Relaxed structures: P-6m2 LiPd(0001) on P3112 V6C5(0001)

13 cells of LiPd(0001) on 4 of V6C5(0001), with [7-5-20] along [11-20]; the film is strained by +2.0% and +2.0% in the plane and −0.9% along its normal. The learned potential PET-MAD placed the film on the substrate, for up to three pairs of terminations. DFT then relaxed up to 6 Å on each side of the interface, with the rest of the substrate held and the rest of the film rigid, and the same atoms of each slab alone.

The interface (60 C, 39 Li, 39 Pd and 72 V atoms), relaxed in r2SCAN+rVV10:
210
Lattice="10.1492 0 0 -5.0746 8.7895 0 0 0 38.4" pbc="T T F"
C 1.678 1.011 6.591
C 6.753 1.011 6.591
C -0.859 5.405 6.591
C 4.215 5.405 6.591
V 3.241 0.992 7.689
V 8.315 0.992 7.689
V -1.624 4.042 7.688
V 3.451 4.042 7.688
V 0.703 5.387 7.689
V 5.778 5.387 7.689
V -4.161 8.437 7.688
V 0.913 8.437 7.688
V 0.9 2.354 7.791
V 5.975 2.354 7.791
V -1.637 6.749 7.791
V 3.438 6.749 7.791
C -0.002 0.986 8.799
C 5.073 0.986 8.799
C 2.537 2.451 8.799
C 7.611 2.451 8.799
C 0 3.914 8.787
C 5.075 3.914 8.787
C -2.539 5.381 8.799
C 2.536 5.381 8.799
C 0 6.846 8.799
C 5.074 6.846 8.799
C -2.537 8.309 8.787
C 2.537 8.309 8.787
V 1.753 0.875 10.036
V 6.828 0.875 10.036
V -0.956 2.45 9.95
V 4.119 2.45 9.95
V 1.745 4.01 9.95
V 6.82 4.01 9.95
V -0.784 5.27 10.036
V 4.29 5.27 10.036
V -3.493 6.844 9.95
V 1.582 6.844 9.95
V -0.793 8.404 9.95
V 4.282 8.404 9.95
C 3.393 0.968 11.189
C 8.467 0.968 11.189
C -1.685 3.898 11.189
C 3.389 3.898 11.189
C 0.856 5.363 11.189
C 5.93 5.363 11.189
C -4.222 8.293 11.189
C 0.852 8.293 11.189
V -0.07 0.863 12.406
V 5.005 0.863 12.406
V 2.672 2.443 12.395
V 7.747 2.443 12.395
V -2.607 5.258 12.406
V 2.468 5.258 12.406
V 0.135 6.838 12.395
V 5.209 6.838 12.395
V -0.061 4.011 12.48
V 5.014 4.011 12.48
V -2.598 8.406 12.48
V 2.476 8.406 12.48
C 1.692 0.977 13.573
C 6.767 0.977 13.573
C -0.824 2.454 13.573
C 4.25 2.454 13.573
C 1.673 3.896 13.573
C 6.748 3.896 13.573
C -0.845 5.372 13.573
C 4.229 5.372 13.573
C -3.362 6.849 13.573
C 1.713 6.849 13.573
C -0.864 8.291 13.573
C 4.211 8.291 13.573
V 0.906 2.336 14.666
V 5.981 2.336 14.666
V -1.825 3.903 14.739
V 3.25 3.903 14.739
V -1.631 6.731 14.666
V 3.443 6.731 14.666
V -4.362 8.298 14.739
V 0.712 8.298 14.739
V 3.452 1.092 14.751
V 8.527 1.092 14.751
V 0.915 5.487 14.751
V 5.989 5.487 14.751
C -0.005 0.982 15.952
C 5.072 0.995 15.95
C 2.529 2.445 15.955
C 7.603 2.453 15.951
C -2.533 5.385 15.954
C 2.54 5.38 15.961
C 0 6.839 15.95
C 5.066 6.838 15.961
V 1.616 1.071 17.174
V 6.678 1.109 17.183
V -0.911 2.341 17.195
V 4.161 2.346 17.198
V 1.816 3.906 17.166
V 6.894 3.914 17.16
V -0.893 5.479 17.177
V 4.16 5.479 17.197
V -3.456 6.732 17.201
V 1.625 6.717 17.204
V -0.727 8.302 17.159
V 4.351 8.301 17.16
C 3.362 0.94 18.321
C 8.434 0.994 18.327
C 0.811 2.437 18.332
C -1.666 3.904 18.337
C -1.67 6.858 18.327
C 0.814 8.333 18.34
C 5.9 2.472 18.368
C 3.381 3.898 18.372
C 0.844 5.354 18.375
C 5.918 5.378 18.366
C 3.355 6.846 18.355
C -4.252 8.291 18.374
V -2.495 8.269 19.345
V 2.544 8.34 19.304
V 2.47 2.445 19.41
V 0.06 3.895 19.396
V 5.143 3.948 19.402
V -2.521 5.332 19.41
V -0.08 0.899 19.489
V 4.975 0.95 19.475
V 7.561 2.53 19.481
V 2.5 5.271 19.513
V -0.001 6.913 19.474
V 4.964 6.902 19.514
C 1.796 3.693 20.743
C 6.864 4.082 20.706
C -0.87 8.304 20.696
C 3.993 8.332 20.681
Pd 8.235 1.193 21.66
Pd 0.66 2.192 21.669
Pd -1.462 3.92 21.68
Pd 4.125 5.247 21.73
Pd 2.514 7.277 21.717
Pd 2.69 0.285 21.825
Pd 3.377 2.789 21.825
Pd 6.62 5.862 21.778
Pd 5.636 0.22 21.936
Pd 5.985 2.822 21.917
Pd 1.056 5.09 21.903
Pd -1.032 6.638 21.875
Pd 5.356 8.149 22.077
Li -0.954 2.394 23.835
Li 3.943 1.094 23.901
Li 1.788 3.182 23.865
Li 7.194 4.388 23.868
Li 2.577 5.735 23.925
Li -2.377 7.246 23.906
Li 0.597 7.525 23.917
Li 3.377 8.472 23.899
Li 1.087 0.607 24.046
Li 6.578 1.603 24.029
Li 4.58 3.759 23.952
Li -0.363 5.057 23.997
Li 5.202 6.45 23.968
Pd 3.318 2.617 25.938
Pd 1.354 4.667 25.948
Pd 5.302 0.554 25.976
Pd 8.053 1.251 25.984
Pd 0.591 1.991 25.984
Pd 6.058 3.265 25.965
Pd -1.387 3.946 25.972
Pd 4.101 5.308 25.963
Pd -3.317 5.977 25.956
Pd -0.611 6.67 25.973
Pd 2.175 7.348 25.956
Pd 4.924 8.037 25.951
Pd -2.504 8.721 25.982
Li 0.994 0.364 27.98
Li 3.726 1.04 27.98
Li 6.459 1.717 27.98
Li -0.958 2.393 27.98
Li 1.775 3.069 27.98
Li 4.507 3.745 27.98
Li 7.24 4.421 27.98
Li -0.177 5.097 27.98
Li 2.556 5.773 27.98
Li 5.288 6.449 27.98
Li -2.129 7.125 27.98
Li 0.604 7.802 27.98
Li 3.336 8.478 27.98
Pd 5.285 0.585 30.021
Pd 8.018 1.261 30.021
Pd 0.601 1.937 30.021
Pd 3.334 2.613 30.021
Pd 6.066 3.289 30.021
Pd -1.351 3.965 30.021
Pd 1.382 4.641 30.021
Pd 4.114 5.317 30.021
Pd -3.302 5.993 30.021
Pd -0.57 6.67 30.021
Pd 2.163 7.346 30.021
Pd 4.895 8.022 30.021
Pd -2.522 8.698 30.021
Li 0.991 0.36 31.895
Li 3.723 1.036 31.895
Li 6.456 1.712 31.895
Li -0.961 2.389 31.895
Li 1.771 3.065 31.895
Li 4.504 3.741 31.895
Li 7.236 4.417 31.895
Li -0.18 5.093 31.895
Li 2.552 5.769 31.895
Li 5.284 6.445 31.895
Li -2.132 7.121 31.895
Li 0.6 7.797 31.895
Li 3.333 8.474 31.895

The strained slab of P-6m2 LiPd(0001) alone (39 Li and 39 Pd atoms), relaxed in r2SCAN+rVV10:
78
Lattice="10.1492 0 0 -5.0746 8.7895 0 0 0 23.04" pbc="T T F"
Pd 5.271 0.59 6.531
Pd 8.004 1.267 6.53
Pd 0.587 1.943 6.531
Pd 3.319 2.619 6.531
Pd 6.052 3.295 6.53
Pd -1.365 3.971 6.53
Pd 1.367 4.648 6.531
Pd 4.1 5.323 6.531
Pd -3.317 6 6.531
Pd -0.584 6.676 6.531
Pd 2.148 7.352 6.531
Pd 4.881 8.028 6.531
Pd -2.536 8.704 6.531
Li 0.973 0.365 8.491
Li 3.707 1.038 8.491
Li 6.439 1.712 8.49
Li -0.979 2.392 8.49
Li 1.754 3.068 8.491
Li 4.487 3.743 8.49
Li 7.217 4.419 8.49
Li -0.201 5.095 8.49
Li 2.533 5.771 8.49
Li 5.266 6.45 8.49
Li -2.152 7.125 8.491
Li 0.581 7.798 8.492
Li 3.315 8.476 8.491
Pd 5.262 0.586 10.578
Pd 7.995 1.262 10.577
Pd 0.578 1.938 10.577
Pd 3.31 2.614 10.577
Pd 6.043 3.29 10.577
Pd -1.374 3.966 10.577
Pd 1.358 4.642 10.577
Pd 4.091 5.318 10.577
Pd -3.326 5.994 10.578
Pd -0.593 6.671 10.578
Pd 2.14 7.347 10.578
Pd 4.872 8.023 10.578
Pd -2.545 8.699 10.578
Li 0.972 0.364 12.573
Li 3.704 1.04 12.573
Li 6.437 1.716 12.573
Li -0.98 2.392 12.573
Li 1.753 3.068 12.573
Li 4.485 3.744 12.573
Li 7.218 4.42 12.573
Li -0.199 5.096 12.573
Li 2.533 5.773 12.573
Li 5.266 6.449 12.573
Li -2.151 7.125 12.573
Li 0.582 7.801 12.573
Li 3.314 8.477 12.573
Pd 5.263 0.584 14.614
Pd 7.996 1.26 14.614
Pd 0.579 1.936 14.614
Pd 3.311 2.612 14.614
Pd 6.044 3.288 14.614
Pd -1.373 3.964 14.614
Pd 1.36 4.641 14.614
Pd 4.092 5.317 14.614
Pd -3.325 5.993 14.614
Pd -0.592 6.669 14.614
Pd 2.14 7.345 14.614
Pd 4.873 8.021 14.614
Pd -2.544 8.697 14.614
Li 0.968 0.359 16.488
Li 3.701 1.036 16.488
Li 6.433 1.712 16.488
Li -0.983 2.388 16.488
Li 1.749 3.064 16.488
Li 4.482 3.74 16.488
Li 7.214 4.416 16.488
Li -0.202 5.092 16.488
Li 2.53 5.768 16.488
Li 5.262 6.444 16.488
Li -2.154 7.121 16.488
Li 0.578 7.797 16.488
Li 3.311 8.473 16.488

The interface (60 C, 39 Li, 39 Pd and 72 V atoms), relaxed in r2SCAN+rVV10:
210
Lattice="10.1492 0 0 -5.0746 8.7895 0 0 0 38.4" pbc="T T F"
C 1.678 1.011 6.503
C 6.753 1.011 6.503
C -0.859 5.405 6.503
C 4.215 5.405 6.503
V 3.241 0.992 7.602
V 8.315 0.992 7.602
V -1.624 4.042 7.6
V 3.451 4.042 7.6
V 0.703 5.387 7.602
V 5.778 5.387 7.602
V -4.161 8.437 7.6
V 0.913 8.437 7.6
V 0.9 2.354 7.703
V 5.975 2.354 7.703
V -1.637 6.749 7.703
V 3.438 6.749 7.703
C -0.002 0.986 8.711
C 5.073 0.986 8.711
C 2.537 2.451 8.711
C 7.611 2.451 8.711
C 0 3.914 8.7
C 5.075 3.914 8.7
C -2.539 5.381 8.711
C 2.536 5.381 8.711
C 0 6.846 8.711
C 5.074 6.846 8.711
C -2.537 8.309 8.7
C 2.537 8.309 8.7
V 1.753 0.875 9.948
V 6.828 0.875 9.948
V -0.956 2.45 9.862
V 4.119 2.45 9.862
V 1.745 4.01 9.862
V 6.82 4.01 9.862
V -0.784 5.27 9.948
V 4.29 5.27 9.948
V -3.493 6.844 9.862
V 1.582 6.844 9.862
V -0.793 8.404 9.862
V 4.282 8.404 9.862
C 3.393 0.968 11.101
C 8.467 0.968 11.101
C -1.685 3.898 11.101
C 3.389 3.898 11.101
C 0.856 5.363 11.101
C 5.93 5.363 11.101
C -4.222 8.293 11.101
C 0.852 8.293 11.101
V -0.07 0.863 12.318
V 5.005 0.863 12.318
V 2.672 2.443 12.307
V 7.747 2.443 12.307
V -2.607 5.258 12.318
V 2.468 5.258 12.318
V 0.135 6.838 12.307
V 5.209 6.838 12.307
V -0.061 4.011 12.392
V 5.014 4.011 12.392
V -2.598 8.406 12.392
V 2.476 8.406 12.392
C 1.692 0.977 13.485
C 6.767 0.977 13.485
C -0.824 2.454 13.485
C 4.25 2.454 13.485
C 1.673 3.896 13.485
C 6.748 3.896 13.485
C -0.845 5.372 13.485
C 4.229 5.372 13.485
C -3.362 6.849 13.485
C 1.713 6.849 13.485
C -0.864 8.291 13.485
C 4.211 8.291 13.485
V 0.906 2.336 14.578
V 5.981 2.336 14.578
V -1.631 6.731 14.578
V 3.443 6.731 14.578
V 3.452 1.092 14.663
V 8.527 1.092 14.663
V -1.825 3.903 14.651
V 3.25 3.903 14.651
V 0.915 5.487 14.663
V 5.989 5.487 14.663
V -4.362 8.298 14.651
V 0.712 8.298 14.651
C 0.001 0.989 15.867
C 5.076 0.984 15.865
C 2.531 2.449 15.867
C 7.609 2.445 15.868
C -2.533 5.381 15.87
C 2.541 5.384 15.868
C -0.005 6.841 15.87
C 5.075 6.841 15.867
V 1.62 1.096 17.109
V 6.701 1.077 17.103
V -0.909 2.338 17.122
V 4.165 2.336 17.112
V 1.818 3.912 17.072
V 6.897 3.905 17.073
V -0.908 5.481 17.112
V 4.172 5.481 17.104
V -3.446 6.724 17.123
V 1.623 6.732 17.124
V -0.721 8.301 17.072
V 4.356 8.303 17.072
C 3.362 0.983 18.249
C 5.901 2.439 18.245
C 8.441 0.964 18.254
C 0.827 2.46 18.262
C -1.68 3.904 18.271
C 3.4 3.909 18.253
C 0.832 5.378 18.268
C 5.914 5.363 18.266
C -1.714 6.84 18.262
C 3.378 6.844 18.25
C -4.231 8.312 18.26
C 0.841 8.297 18.273
V 0.102 3.93 19.308
V 5.174 3.901 19.287
V -2.461 8.32 19.277
V 2.624 8.29 19.293
V -0.087 0.896 19.387
V 4.989 0.883 19.375
V 7.537 2.512 19.364
V 2.469 2.551 19.377
V -2.601 5.254 19.399
V 2.488 5.285 19.364
V -0.098 6.934 19.402
V 5.021 6.935 19.385
C -0.908 8.326 20.548
C 4.237 8.299 20.531
C 6.805 3.846 20.557
C 1.767 3.95 20.555
Li 3.316 1.077 21.787
Li 5.855 2.357 21.786
Li 3.5 3.909 21.799
Li 8.306 0.665 21.883
Li 0.952 2.623 21.884
Li 8.309 3.157 21.914
Li 6 5.173 21.885
Li 1.523 5.591 21.906
Li 3.675 6.88 21.896
Li -2.262 7.347 21.87
Li 0.623 8.324 21.895
Li -4.442 8.559 21.913
Li -0.89 5.363 21.956
Pd 1.908 0.22 23.971
Pd 4.632 0.866 23.973
Pd 7.277 1.553 23.963
Pd -0.18 2.175 23.979
Pd 2.623 2.851 23.974
Pd 5.338 3.585 23.972
Pd -2.113 4.308 24.036
Pd 0.653 4.835 24.035
Pd 3.43 5.548 23.972
Pd 6.165 6.37 23.977
Pd -1.176 6.961 24.024
Pd 1.554 7.569 23.984
Pd 4.208 8.306 24.037
Li 0.331 0.637 26.024
Li 3.079 1.315 26.017
Li 5.773 2.027 26.017
Li 8.499 2.694 26.015
Li 1.088 3.3 26.028
Li 3.796 4.005 26.017
Li 6.509 4.733 26.027
Li -0.865 5.378 26.038
Li 1.862 6.036 26.019
Li 4.588 6.726 26.024
Li -2.789 7.406 26.014
Li -0.034 8.103 26.024
Li 2.659 8.78 26.024
Pd 1.861 0.187 28.046
Pd 4.593 0.863 28.046
Pd 7.326 1.539 28.046
Pd -0.091 2.215 28.046
Pd 2.641 2.891 28.046
Pd 5.374 3.567 28.046
Pd -2.043 4.243 28.046
Pd 0.689 4.92 28.046
Pd 3.422 5.596 28.046
Pd 6.154 6.272 28.046
Pd -1.262 6.948 28.046
Pd 1.47 7.624 28.046
Pd 4.203 8.3 28.046
Li 0.296 0.631 30.107
Li 3.028 1.307 30.107
Li 5.761 1.983 30.107
Li 8.493 2.659 30.107
Li 1.076 3.336 30.107
Li 3.809 4.012 30.107
Li 6.541 4.688 30.107
Li -0.875 5.364 30.107
Li 1.857 6.04 30.107
Li 4.59 6.716 30.107
Li -2.827 7.392 30.107
Li -0.095 8.068 30.107
Li 2.638 8.744 30.107
Pd 1.859 0.184 32.067
Pd 4.591 0.86 32.067
Pd 7.324 1.536 32.067
Pd -0.093 2.212 32.067
Pd 2.639 2.888 32.067
Pd 5.372 3.564 32.067
Pd -2.045 4.24 32.067
Pd 0.688 4.917 32.067
Pd 3.42 5.593 32.067
Pd 6.153 6.269 32.067
Pd -1.264 6.945 32.067
Pd 1.468 7.621 32.067
Pd 4.201 8.297 32.067

The strained slab of P-6m2 LiPd(0001) alone (39 Li and 39 Pd atoms), relaxed in r2SCAN+rVV10:
78
Lattice="10.1492 0 0 -5.0746 8.7895 0 0 0 23.04" pbc="T T F"
Li 0.318 0.656 6.507
Li 3.05 1.332 6.507
Li 5.783 2.008 6.507
Li 8.515 2.685 6.506
Li 1.099 3.361 6.507
Li 3.831 4.036 6.507
Li 6.564 4.712 6.507
Li -0.853 5.39 6.507
Li 1.879 6.065 6.506
Li 4.612 6.74 6.506
Li -2.805 7.417 6.507
Li -0.073 8.094 6.507
Li 2.66 8.77 6.506
Pd 1.855 0.192 8.412
Pd 4.588 0.869 8.412
Pd 7.32 1.545 8.412
Pd -0.097 2.221 8.412
Pd 2.636 2.897 8.412
Pd 5.368 3.573 8.412
Pd -2.048 4.25 8.412
Pd 0.684 4.925 8.412
Pd 3.417 5.601 8.411
Pd 6.149 6.277 8.412
Pd -1.268 6.954 8.412
Pd 1.465 7.63 8.411
Pd 4.197 8.305 8.411
Li 0.31 0.654 10.471
Li 3.043 1.33 10.472
Li 5.776 2.006 10.471
Li 8.508 2.684 10.471
Li 1.091 3.359 10.471
Li 3.824 4.034 10.471
Li 6.556 4.711 10.471
Li -0.86 5.388 10.471
Li 1.873 6.064 10.471
Li 4.605 6.739 10.471
Li -2.812 7.415 10.471
Li -0.079 8.092 10.471
Li 2.653 8.768 10.471
Pd 1.865 0.202 12.463
Pd 4.597 0.878 12.463
Pd 7.33 1.554 12.463
Pd -0.087 2.23 12.463
Pd 2.646 2.906 12.463
Pd 5.378 3.582 12.463
Pd -2.039 4.258 12.463
Pd 0.694 4.935 12.463
Pd 3.426 5.611 12.463
Pd 6.159 6.287 12.463
Pd -1.258 6.963 12.463
Pd 1.474 7.639 12.463
Pd 4.207 8.315 12.463
Li 0.3 0.646 14.524
Li 3.032 1.322 14.524
Li 5.765 1.998 14.524
Li 8.497 2.675 14.524
Li 1.081 3.351 14.524
Li 3.813 4.027 14.524
Li 6.546 4.703 14.524
Li -0.871 5.379 14.524
Li 1.861 6.055 14.524
Li 4.594 6.731 14.524
Li -2.823 7.407 14.524
Li -0.09 8.083 14.524
Li 2.642 8.759 14.524
Pd 1.863 0.199 16.483
Pd 4.595 0.875 16.483
Pd 7.328 1.551 16.483
Pd -0.089 2.227 16.483
Pd 2.644 2.903 16.483
Pd 5.376 3.579 16.483
Pd -2.041 4.255 16.483
Pd 0.692 4.932 16.483
Pd 3.424 5.608 16.483
Pd 6.157 6.284 16.483
Pd -1.26 6.96 16.483
Pd 1.473 7.636 16.483
Pd 4.205 8.312 16.483
